Relaxed surfaces of ZnSnSb2 (I-42d)

Miller indices refer to the conventional cell with roughly a = 6.3 Å, c = 12.7 Å. A slab's termination, or an adsorbate's site, needn't be the most stable one. Unless it was free, the lattice is the bulk crystal's, which may come from another functional.

A (101) slab (24 Sb, 12 Sn and 12 Zn atoms), relaxed in r2SCAN+rVV10 with the first 22 atoms held:
48
Lattice="6.2191 0 0 0 13.9265 0 0 0 30.9736" pbc="T T F"
Sb 1.555 6.208 12.142
Sb 4.664 13.171 12.142
Zn 3.11 4.186 12.705
Zn 0 11.149 12.705
Sb 1.703 2.098 13.4
Sb 4.813 9.061 13.4
Zn 3.11 0.01 14.096
Zn 0 6.973 14.096
Sb 4.664 4.952 14.659
Sb 1.555 11.915 14.659
Sn 0 2.797 15.487
Sn 3.11 9.761 15.487
Sb 4.516 0.709 16.182
Sb 1.407 7.673 16.182
Sn 3.11 5.585 16.878
Sn 0 12.548 16.878
Sb 1.555 3.431 17.706
Sb 4.664 10.394 17.706
Zn 3.11 1.409 18.269
Zn 0 8.372 18.269
Sb 4.813 6.284 18.965
Sb 1.703 13.247 18.965
Sb 4.34 11.736 7.361
Sb 2.154 5.664 7.701
Zn 6.11 13.41 7.964
Zn 5.611 9.91 8.719
Zn 2.853 3.409 8.761
Sb 4.359 7.46 8.876
Sb 1.698 0.961 8.985
Sn 0.173 5.664 9.777
Sn 3.134 12.517 9.818
Sb 1.285 10.41 10.506
Sb 4.658 3.556 10.595
Sn 0.043 1.378 11.266
Sn 3.099 8.353 11.267
Zn 6.114 4.113 19.657
Zn 3.096 11.137 19.693
Sb 1.563 9.132 20.293
Sb 4.433 2.227 20.386
Sn 6.149 0.057 21.094
Sn 3.215 6.984 21.146
Sb 4.724 11.572 21.711
Sb 1.17 5.098 21.754
Sn 3.089 3.048 22.93
Sn 0.428 9.584 22.894
Zn 3.007 13.03 22.893
Sb 5.388 6.84 23.086
Sb 1.251 0.828 23.482

A (101) slab (12 Sb, 6 Sn and 6 Zn atoms), relaxed in r2SCAN+rVV10 with the first 11 atoms held:
24
Lattice="6.2191 0 0 -3.1095 6.9632 0 0 0 30.278" pbc="T T F"
Sb 1.555 6.208 11.446
Zn 3.11 4.186 12.009
Sb 1.703 2.098 12.705
Zn 3.11 0.01 13.4
Sb -1.555 4.952 13.963
Sn 0 2.797 14.791
Sb 4.516 0.709 15.487
Sn 3.11 5.585 16.182
Sb 1.555 3.431 17.011
Zn 3.11 1.409 17.573
Sb -1.407 6.284 18.269
Sb 2.16 5.548 7.075
Zn 2.643 3.167 8.086
Sb 1.322 0.613 8.153
Sn 0.13 5.643 9.077
Sb 4.567 3.493 9.862
Sn 0.036 1.359 10.559
Zn -0.07 4.121 18.979
Sb 4.503 2.193 19.642
Sn -0.014 0.089 20.389
Sb 1.57 4.717 20.969
Sn 3.387 2.846 22.254
Zn -0.149 6.058 22.259
Sb 1.261 0.868 22.802

A (211) slab (16 Sb, 8 Sn and 8 Zn atoms), relaxed in r2SCAN+rVV10 with the first 12 atoms held:
32
Lattice="7.626 0 0 0.0184 11.6409 0 0 0 24.9279" pbc="T T F"
Zn 6.367 5.822 10.533
Sb 3.887 6.614 10.743
Zn 5.09 1.665 11.212
Sb 2.61 2.378 11.616
Sn 3.831 9.149 11.89
Sb 1.231 10.02 12.359
Sn 2.554 4.992 12.569
Sb 7.579 5.942 12.844
Zn 1.277 0.835 13.248
Sb 6.423 1.627 13.457
Zn 0.018 8.318 13.926
Sb 5.164 9.031 14.33
Sb 2.603 4.276 7.174
Sn 5.455 4.54 7.195
Sb 1.019 0.067 7.733
Sb 7.364 7.271 8.547
Zn 3.328 11.101 8.54
Zn 2.085 6.253 8.809
Sn 1.348 2.599 9.088
Sb 6.293 3.332 9.604
Sn 0.161 9.796 9.704
Sb 5.215 10.907 10.197
Sn 6.374 4.121 14.73
Sb 3.694 5.109 15.172
Sn 5.245 0.021 15.356
Sb 2.636 0.975 15.531
Zn 3.252 7.719 15.518
Zn 2.04 3.391 16.258
Sb 0.91 8.092 16.518
Sn 1.025 10.81 16.796
Sb 7.334 3.548 17.371
Sb 6.547 0.791 17.801

A (110) slab (12 Sb, 6 Sn and 6 Zn atoms), relaxed in r2SCAN+rVV10:
24
Lattice="7.626 0 0 -2.5543 7.1855 0 0 0 25.4835" pbc="T T F"
Sb 2.353 6.273 6.779
Sb -0.047 2.811 6.924
Sn 7.276 0.124 7.644
Zn 2.251 3.852 7.712
Zn 1.489 7.075 9.17
Sb 3.805 2.522 9.324
Sn -1.212 3.569 9.383
Sb -1.059 6.376 9.511
Sb 2.68 6.3 11.415
Zn -2.472 7.14 11.636
Sb -0.009 2.559 11.735
Sn 2.64 3.502 11.701
Sb -1.286 6.152 13.748
Zn -1.194 3.547 13.848
Sn 1.363 7.095 13.782
Sb 3.958 2.707 14.069
Sb 0.218 2.784 15.973
Sn -2.489 7.162 16.101
Sb 2.528 6.115 16.159
Zn 2.766 3.482 16.313
Zn 3.528 0.259 17.771
Sn 5.999 3.717 17.839
Sb -1.325 6.404 18.559
Sb 3.63 2.68 18.705

A (116) slab (24 Sb, 12 Sn and 12 Zn atoms), relaxed in r2SCAN+rVV10 with the first 16 atoms held:
48
Lattice="8.7951 0 0 0 14.5899 0 0 0 24.1838" pbc="T T F"
Sn 2.199 2.003 10.896
Zn 6.596 2.003 10.896
Sn 0 9.298 10.896
Zn 4.398 9.298 10.896
Sb 2.094 4.751 11.321
Sb 0.105 12.046 11.321
Sb 6.701 4.561 11.41
Sb 4.293 11.856 11.41
Zn 0 5.321 12.774
Sn 4.398 5.321 12.774
Zn 2.199 12.616 12.774
Sn 6.596 12.616 12.774
Sb 6.492 0.774 13.198
Sb 4.502 8.069 13.198
Sb 2.304 0.585 13.288
Sb 8.69 7.88 13.288
Sb 4.32 5.612 7.205
Sb 6.674 12.906 7.205
Sb 0.065 5.629 7.331
Sb 2.134 12.924 7.331
Sn 1.069 3.086 7.594
Sn 1.13 10.381 7.594
Zn 3.784 3.196 7.769
Zn 7.21 10.491 7.769
Zn 2.285 5.916 8.879
Sn 6.536 5.857 8.879
Sn 4.458 13.152 8.879
Zn 8.709 13.211 8.879
Sb 4.527 1.358 9.444
Sb 6.467 8.653 9.444
Sb 8.677 1.257 9.456
Sb 2.317 8.551 9.456
Zn 4.453 1.064 14.754
Sn 8.747 1.309 14.781
Zn 6.541 8.359 14.754
Sn 2.247 8.604 14.781
Sb 4.253 3.707 15.153
Sb 0.13 4.179 15.186
Sb 6.741 11.002 15.153
Sb 2.069 11.474 15.186
Sn 6.453 5.082 16.153
Zn 2.364 5.191 16.15
Sn 4.541 12.377 16.153
Zn 8.63 12.486 16.15
Sb 5.196 0.234 17.224
Sb 5.798 7.529 17.224
Sb 8.076 0.141 17.303
Sb 2.918 7.436 17.303

A (102) slab (20 Sb, 10 Sn and 10 Zn atoms), relaxed in r2SCAN+rVV10:
40
Lattice="6.2191 0 0 0 17.6062 0 0 0 23.2929" pbc="T T F"
Sb 1.515 8.778 6.789
Sb 1.454 4.405 6.898
Sb 1.392 13.08 6.85
Sb 1.376 17.548 6.984
Zn 2.722 6.624 7.568
Zn 2.722 10.943 7.589
Sn 2.769 15.24 7.741
Sn 2.849 2.153 7.755
Sn 0.179 8.822 9.23
Sb 4.821 11.161 9.156
Zn 0.299 13.193 9.293
Sn 0.104 4.435 9.399
Sb 4.598 6.647 9.372
Zn 0.186 17.545 9.405
Sb 4.963 15.349 9.468
Sb 4.844 2.044 9.659
Sn 3.301 11.031 11.529
Sb 1.637 0.058 11.61
Sb 1.828 4.406 11.646
Zn 3.184 6.649 11.572
Sb 1.515 13.209 11.646
Zn 3.184 2.162 11.721
Sb 1.637 8.753 11.683
Sn 3.301 15.386 11.764
Sb 4.844 6.767 13.634
Sb 4.963 11.068 13.825
Sb 4.598 2.164 13.921
Sn 0.104 4.376 13.894
Zn 0.186 8.872 13.888
Zn 0.299 13.224 14
Sb 4.821 15.257 14.137
Sn 0.179 17.595 14.063
Sn 2.849 6.658 15.538
Sn 2.769 11.177 15.552
Zn 2.722 2.187 15.725
Zn 2.722 15.474 15.704
Sb 1.376 8.869 16.309
Sb 1.454 4.406 16.394
Sb 1.392 13.337 16.442
Sb 1.515 0.033 16.504

A (001) slab (24 Sb, 12 Sn and 12 Zn atoms), relaxed in r2SCAN+rVV10:
48
Lattice="6.2191 0 0 0 12.4382 0 0 0 32.9711" pbc="T T F"
Sb 4.165 2.144 6.817
Sb 2.168 4.252 6.866
Sn 0.038 3.186 8.473
Zn 3.473 0.563 8.746
Zn 2.785 5.848 8.814
Sn 5.282 8.354 8.778
Sb 4.604 10.902 9.901
Sb 1.597 7.838 10.045
Sb 1.596 1.578 10.201
Sb 4.686 4.758 10.231
Zn 3.15 9.406 11.545
Zn 3.165 3.121 11.652
Sn 0.002 12.325 11.737
Sn 0.148 6.25 11.88
Sb 4.678 1.684 13.267
Sb 4.655 8.003 13.27
Sb 1.638 10.659 13.3
Sb 1.689 4.457 13.37
Zn 0.025 3.076 14.85
Sn 3.185 6.243 14.929
Zn 0.027 9.33 14.881
Sn 3.137 12.433 14.909
Sb 1.393 1.555 16.486
Sb 4.91 4.644 16.48
Sb 1.403 7.774 16.486
Sb 4.91 10.903 16.491
Sn 3.185 9.304 18.042
Zn 0.025 0.034 18.121
Sn 3.137 3.114 18.062
Zn 0.027 6.218 18.09
Sb 1.689 11.09 19.601
Sb 4.678 1.426 19.704
Sb 1.638 4.889 19.671
Sb 4.655 7.544 19.701
Sn 0.148 9.297 21.091
Sn 0.002 3.223 21.234
Zn 3.165 12.427 21.319
Zn 3.15 6.142 21.426
Sb 4.686 10.79 22.74
Sb 1.596 1.531 22.771
Sb 1.597 7.71 22.926
Sb 4.604 4.646 23.07
Zn 3.473 2.546 24.225
Sn 5.282 7.193 24.193
Zn 2.785 9.7 24.157
Sn 0.038 12.362 24.498
Sb 2.168 11.296 26.105
Sb 4.165 0.966 26.154

A (103) slab (12 Sb, 6 Sn and 6 Zn atoms), relaxed in r2SCAN+rVV10 with the first 10 atoms held:
24
Lattice="6.2191 0 0 -3.1095 11.2179 0 0 0 24.2927" pbc="T T F"
Sb -1.555 8.955 10.245
Sn 3.11 0.019 10.594
Sb 1.407 2.177 11.026
Sn 3.11 4.335 11.458
Sb 1.555 6.616 11.807
Zn 3.11 8.651 12.321
Sb 1.703 10.809 12.753
Zn 0 1.749 13.185
Sb 4.664 3.784 13.699
Sn 0 6.065 14.048
Sb 1.188 7.363 7.23
Sn 2.045 4.741 7.909
Sb 4.401 0.557 8.085
Sn 2.723 9.381 8.316
Sb 4.671 4.828 9.13
Zn -0.385 2.461 9.152
Zn 0.035 6.917 9.648
Sb -1.586 8.32 14.443
Sn 0.085 10.566 15.02
Zn 2.609 3.908 15.449
Sb 1.174 1.28 15.503
Zn 2.628 8.171 16.118
Sb 1.324 5.889 16.522
Sb 2.278 10.717 16.894

A (211) slab (32 Sb, 16 Sn and 16 Zn atoms), relaxed in r2SCAN+rVV10 with the first 22 atoms held:
64
Lattice="11.6409 0 0 -0.0242 15.252 0 0 0 25.1378" pbc="T T F"
Zn 6.645 5.082 10.937
Zn 6.633 12.708 10.937
Sb 7.354 7.563 11.341
Sb 7.342 15.189 11.341
Sn 2.486 6.353 11.616
Sn 2.474 13.979 11.616
Sb 3.365 1.329 12.084
Sb 3.353 8.955 12.084
Sn 9.968 7.623 12.294
Sn 9.955 15.249 12.294
Sb 10.926 2.6 12.569
Sb 10.914 10.226 12.569
Zn 5.82 1.268 12.973
Zn 5.808 8.894 12.973
Sb 6.608 3.749 13.183
Sb 6.596 11.375 13.183
Zn 1.661 2.538 13.652
Zn 1.649 10.164 13.652
Sb 2.37 5.02 14.056
Sb 2.358 12.646 14.056
Sn 9.143 3.809 14.33
Sn 9.131 11.435 14.33
Sb 8.81 6.773 7.425
Sb 5.057 1.519 7.519
Sb 4.907 9.149 7.452
Sb 0.673 2.779 8.134
Sb 0.455 10.233 8.144
Zn 4.397 6.826 8.195
Zn 4.543 14.459 8.41
Zn 10.956 7.931 8.479
Sn 7.433 8.91 8.842
Sb 8.178 11.638 9.012
Zn 0.157 0.551 9.145
Sn 7.436 1.74 9.058
Sb 8.563 4.405 9.28
Sn 2.956 9.923 9.411
Sn 3.132 2.43 9.463
Sb 4.254 4.984 9.908
Sb 4.176 12.499 9.955
Zn 10.491 11.077 10.062
Zn 10.963 3.75 10.196
Sb 11.623 6.288 10.432
Sb 11.493 13.671 10.515
Sb 10.148 6.423 14.875
Sb 9.866 14.092 14.881
Sn 4.961 5.024 15.113
Sn 5.09 12.692 15.174
Sb 5.73 7.728 15.336
Sb 5.781 0.206 15.382
Zn 0.684 13.894 15.591
Zn 1.028 6.466 15.828
Zn 8.238 7.879 15.838
Sb 1.743 0.994 15.916
Zn 8.264 0.545 16.012
Sb 1.638 9.073 16.115
Sb 8.744 10.25 16.887
Sn 0.029 11.257 16.881
Sb 8.981 2.847 17.006
Sn 0.159 2.93 17.05
Sn 4.302 8.902 17.538
Sn 4.079 1.133 17.561
Sb 6.012 11.347 17.557
Sb 4.379 4.054 17.727
Sb 1.687 5.009 18.039

A (101) slab (24 Sb, 12 Sn and 12 Zn atoms), relaxed in r2SCAN+rVV10:
48
Lattice="6.2191 0 0 0 13.9265 0 0 0 30.9736" pbc="T T F"
Sb 5.358 12.502 7.179
Sb 4.776 7.671 7.986
Sb 1.181 0.535 8.231
Zn 5.939 10.078 8.181
Zn 2.037 3.333 8.465
Sn 0.246 5.397 8.893
Sn 3.291 12.684 9.139
Sb 4.404 3.559 9.777
Sb 1.696 10.44 9.826
Sn 3.344 8.22 10.401
Sn 6.076 1.392 10.606
Sb 1.539 6.224 11.307
Sb 4.639 13.134 11.548
Zn 0.127 11.137 11.867
Zn 3.126 4.265 11.955
Sb 1.727 2.144 12.616
Sb 4.907 9.057 12.608
Zn 0.062 6.97 13.329
Zn 3.066 0.042 13.458
Sb 4.704 4.962 13.921
Sb 1.514 11.938 13.956
Sn 3.131 9.769 14.704
Sn 0.049 2.797 14.781
Sb 1.416 7.657 15.446
Sb 4.526 0.726 15.527
Sn 3.158 5.585 16.192
Sn 0.021 12.539 16.27
Sb 4.623 10.37 17.017
Sb 1.594 3.42 17.053
Zn 6.175 8.34 17.515
Zn 3.171 1.412 17.645
Sb 4.837 6.238 18.358
Sb 1.797 13.252 18.366
Zn 0.016 4.117 19.019
Zn 3.236 11.172 19.107
Sb 1.53 9.174 19.425
Sb 4.649 2.159 19.666
Sn 2.967 6.99 20.368
Sn 0.235 0.163 20.573
Sb 4.806 11.869 21.148
Sb 1.295 4.823 21.196
Sn 0.181 9.625 21.835
Sn 3.355 2.986 22.081
Zn 5.146 5.049 22.509
Sb 4.291 7.847 22.742
Zn 2.829 12.231 22.792
Sb 1.667 0.712 22.987
Sb 2.249 9.807 23.795

A (103) slab (24 Sb, 12 Sn and 12 Zn atoms), relaxed in r2SCAN+rVV10:
48
Lattice="6.2191 0 0 0 22.4357 0 0 0 24.6422" pbc="T T F"
Sb 5.399 9.327 7.321
Sb 1.153 3.072 7.489
Sb 4.498 13.915 7.749
Zn 5.943 11.782 8.19
Zn 3.034 1.575 8.335
Sn 2.451 5.238 8.558
Sb 4.488 18.513 8.636
Sn 0.463 20.469 8.723
Sb 1.135 7.804 8.887
Sn 5.784 16.086 8.901
Sn 3.364 9.56 9.327
Sb 4.931 0.324 9.468
Sb 1.816 11.905 9.748
Zn 0.05 2.579 9.938
Zn 3.41 13.966 10.183
Sb 4.666 4.762 10.304
Sb 1.778 15.993 10.65
Zn 5.993 6.906 10.976
Zn 3.278 18.221 10.99
Sb 1.526 20.158 11.413
Sn 3.231 22.394 11.716
Sb 4.633 8.983 11.761
Sn 0.097 11.259 11.954
Sb 1.463 2.162 12.156
Sb 4.573 13.41 12.486
Sn 3.206 4.313 12.688
Sb 1.524 6.588 12.881
Sn 0.121 15.614 12.926
Sb 4.635 17.849 13.229
Zn 2.883 8.666 13.666
Zn 0.168 19.787 13.652
Sb 4.888 22.014 13.992
Sb 1.557 10.81 14.338
Zn 0.3 1.605 14.459
Zn 3.159 12.992 14.704
Sb 4.926 3.666 14.894
Sb 1.821 15.248 15.174
Sn 0.254 6.012 15.315
Sn 2.674 21.921 15.741
Sb 4.244 7.768 15.755
Sn 3.572 17.538 15.919
Sb 1.379 19.495 16.006
Sn 5.561 10.334 16.084
Zn 6.144 13.997 16.308
Zn 2.833 3.789 16.452
Sb 1.389 1.657 16.894
Sb 4.262 12.5 17.153
Sb 2.29 6.245 17.321

A (101) slab (32 Sb, 16 Sn and 16 Zn atoms), relaxed in r2SCAN+rVV10 with the first 22 atoms held:
64
Lattice="6.2191 0 0 0 13.9265 0 0 0 36.5381" pbc="T T F"
Sn 0 2.797 14.791
Sn 3.11 9.761 14.791
Sb 4.516 0.709 15.487
Sb 1.407 7.673 15.487
Sn 3.11 5.585 16.182
Sn 0 12.548 16.182
Sb 1.555 3.431 17.011
Sb 4.664 10.394 17.011
Zn 3.11 1.409 17.573
Zn 0 8.372 17.573
Sb 4.813 6.284 18.269
Sb 1.703 13.247 18.269
Zn 0 4.196 18.965
Zn 3.11 11.159 18.965
Sb 4.664 2.174 19.528
Sb 1.555 9.138 19.528
Sn 0 0.02 20.356
Sn 3.11 6.983 20.356
Sb 1.407 4.895 21.051
Sb 4.516 11.859 21.051
Sn 3.11 2.808 21.747
Sn 0 9.771 21.747
Sb 5.33 12.49 7.177
Sb 4.734 7.662 8.009
Sb 1.156 0.527 8.228
Zn 5.902 10.066 8.178
Zn 2.004 3.342 8.485
Sn 0.21 5.4 8.92
Sn 3.262 12.667 9.138
Sb 4.371 3.553 9.786
Sb 1.667 10.418 9.812
Sn 3.316 8.212 10.432
Sn 6.049 1.387 10.6
Sb 1.503 6.224 11.336
Sb 4.626 13.12 11.538
Zn 0.101 11.106 11.857
Zn 3.091 4.261 11.963
Sb 1.684 2.143 12.623
Sb 4.855 9.064 12.648
Zn 3.041 0.042 13.424
Zn 0.036 6.996 13.364
Sb 4.673 4.972 13.92
Sb 1.524 11.911 13.92
Sb 1.564 0.633 22.618
Sb 4.634 7.62 22.618
Zn 6.15 5.563 23.114
Zn 3.146 12.536 23.174
Sb 4.793 3.462 23.915
Sb 1.745 10.468 23.891
Zn 6.201 1.344 24.575
Zn 3.211 8.426 24.681
Sb 1.516 6.412 25
Sb 4.613 13.307 25.202
Sn 2.939 4.218 25.938
Sn 0.207 11.32 26.107
Sb 4.777 9.113 26.726
Sb 1.262 2.052 26.752
Sn 0.152 6.864 27.401
Sn 3.32 0.205 27.618
Zn 5.114 2.263 28.053
Sb 4.265 5.078 28.31
Zn 2.793 9.465 28.36
Sb 1.625 11.87 28.529
Sb 2.22 7.041 29.361

A (110) slab (20 Sb, 10 Sn and 10 Zn atoms), relaxed in r2SCAN+rVV10 with the first 16 atoms held:
40
Lattice="7.626 0 0 -2.5543 7.1855 0 0 0 34.2786" pbc="T T F"
Sb -1.342 6.202 13.736
Sn 3.813 0 13.841
Zn -1.277 3.593 13.841
Sb 3.869 2.78 13.946
Sb 0.056 2.78 15.935
Sn 0 0 16.04
Zn 2.536 3.593 16.04
Sb 2.471 6.202 16.145
Sb 3.748 2.609 18.134
Zn 3.813 0 18.239
Sn -1.277 3.593 18.239
Sb -1.221 6.373 18.343
Sb 2.592 6.373 20.333
Zn 0 0 20.437
Sn 2.536 3.593 20.437
Sb -0.065 2.609 20.542
Sb 2.256 6.358 6.791
Sb -0.153 2.876 6.887
Sn 7.195 0.193 7.632
Zn 2.143 3.922 7.663
Zn 1.4 7.14 9.198
Sb 3.702 2.587 9.256
Sn 6.313 3.625 9.353
Sb -1.151 6.432 9.508
Sb 2.577 6.384 11.457
Zn -0.004 0.012 11.635
Sn 2.522 3.577 11.611
Sb -0.113 2.62 11.708
Zn -1.282 3.604 22.644
Sb -1.39 6.213 22.571
Sn 1.245 7.169 22.668
Sb 3.854 2.791 22.822
Sb 0.126 2.839 24.771
Sn 7.59 0.032 24.926
Sb 2.425 6.18 25.023
Zn 2.678 3.548 25.081
Zn 3.42 0.329 26.615
Sn 5.918 3.786 26.646
Sb -1.43 6.469 27.391
Sb 3.534 2.766 27.487

A (211) slab (24 Sb, 12 Sn and 12 Zn atoms), relaxed in r2SCAN+rVV10 with the first 19 atoms held:
48
Lattice="7.626 0 0 0.0184 11.6409 0 0 0 30.3568" pbc="T T F"
Sb 1.231 10.02 12.359
Sn 2.554 4.992 12.569
Sb 7.579 5.942 12.844
Zn 1.277 0.835 13.248
Sb 6.423 1.627 13.457
Zn 0.018 8.318 13.926
Sb 5.164 9.031 14.33
Sn 6.367 4.161 14.605
Sb 3.766 5.032 15.073
Sn 5.09 0.004 15.283
Sb 2.489 0.955 15.558
Zn 3.831 7.488 15.962
Sb 1.351 8.28 16.172
Zn 2.554 3.331 16.641
Sb 0.074 4.043 17.045
Sn 1.296 10.814 17.319
Sb 6.302 0.045 17.788
Sn 0.018 6.657 17.998
Sb 5.044 7.608 18.272
Sb 2.588 4.239 7.133
Sn 5.433 4.507 7.171
Sb 1.057 0.017 7.724
Sb 7.401 7.322 8.429
Zn 3.358 11.083 8.583
Zn 2.095 6.257 8.744
Sn 1.365 2.554 9.053
Sb 6.322 3.316 9.572
Sn 0.154 9.791 9.71
Sb 5.227 10.92 10.269
Zn 6.51 5.83 10.406
Sb 3.921 6.555 10.647
Zn 5.081 1.732 11.214
Sb 2.593 2.356 11.597
Sn 3.815 9.079 11.869
Zn 6.412 2.493 18.673
Sb 3.95 3.338 18.797
Zn 5.272 9.946 19.485
Sb 2.704 10.645 19.817
Sn 3.842 5.787 20.143
Sb 1.173 6.789 20.59
Sn 2.774 1.689 20.686
Sb 0.168 2.655 20.94
Zn 0.771 9.401 21.012
Zn 7.155 5.061 21.662
Sb 6.079 9.763 22.061
Sn 6.154 0.86 22.201
Sb 4.824 5.22 22.768
Sb 4.038 2.46 23.156

A (110) slab with O added as an adsorbate (1 O, 8 Sb, 4 Sn and 4 Zn atoms), relaxed in RPBE with the first 8 atoms held:
17
Lattice="7.9393 0 0 -2.6726 7.4759 0 0 0 21.3604" pbc="T T F"
Sb 2.555 6.526 5.697
Sb 0.003 2.859 5.768
Sn 7.682 0.11 6.548
Zn 2.358 3.997 6.539
Zn 1.549 7.367 8.095
Sb 3.953 2.614 8.196
Sn -1.268 3.638 8.249
Sb -1.083 6.544 8.459
Sb 2.849 6.554 10.44
Sn 2.765 3.655 10.647
Zn 0.191 0.043 10.652
Sb 0.002 2.728 10.686
O -1.083 7.253 12.06
Zn 6.375 3.786 12.626
Sn 1.046 7.467 12.55
Sb 3.885 2.824 13.181
Sb -1.097 6.155 13.869
